Relaxed crystal structures

NaNi2S2 (I4/mmm), relaxed in r2SCAN:
{"group": "I4/mmm", "cell": {"a": 3.649, "c": 12.254}, "sites": [["Na", "2a", 0, 0, 0], ["Ni", "4d", 0, 0.5, 0.25], ["S", "4e", 0, 0, 0.3607]]}

NaNi2S2 (P-3m1), relaxed in r2SCAN:
{"group": "P-3m1", "cell": {"a": 3.679, "c": 6.797}, "sites": [["Na", "1a", 0, 0, 0], ["Ni", "2d", "1/3", "2/3", 0.6153], ["S", "2d", "1/3", "2/3", 0.2782]]}

Ti2SeS2 (Immm), relaxed in r2SCAN:
{"group": "Immm", "cell": {"a": 3.521, "b": 10.845, "c": 4.849}, "sites": [["Ti", "4g", 0, 0.3269, 0], ["S", "4h", 0, 0.3313, 0.5], ["Se", "2c", 0.5, 0.5, 0]]}
